Relaxed structures from a DFT study of gaseous VI3; name: vanadium triiodide

They can include metastable forms and fragments. An ion may have rearranged or come apart. Learned potentials proposed many of the starting structures.

The neutral form of VI3 (3 I and 1 V atoms, triplet), relaxed in ωB97X-D3(BJ):
4
pbc="F F F"
V 0.01 0.016 0.007
I -0.523 -0.179 -2.42
I 1.781 1.569 0.806
I -1.267 -1.406 1.607

The cation of VI3 (3 I and 1 V atoms, charge +1, doublet), relaxed in ωB97X-D3(BJ):
4
pbc="F F F"
V -0.15 0.158 0.016
I -0.392 -0.201 -2.329
I 1.714 1.427 0.791
I -1.171 -1.383 1.522

The anion of VI3 (3 I and 1 V atoms, charge -1, quartet), relaxed in ωB97X-D3(BJ):
4
pbc="F F F"
V -0.19 0.202 0.03
I -0.478 -0.22 -2.554
I 1.922 1.557 0.829
I -1.254 -1.54 1.695
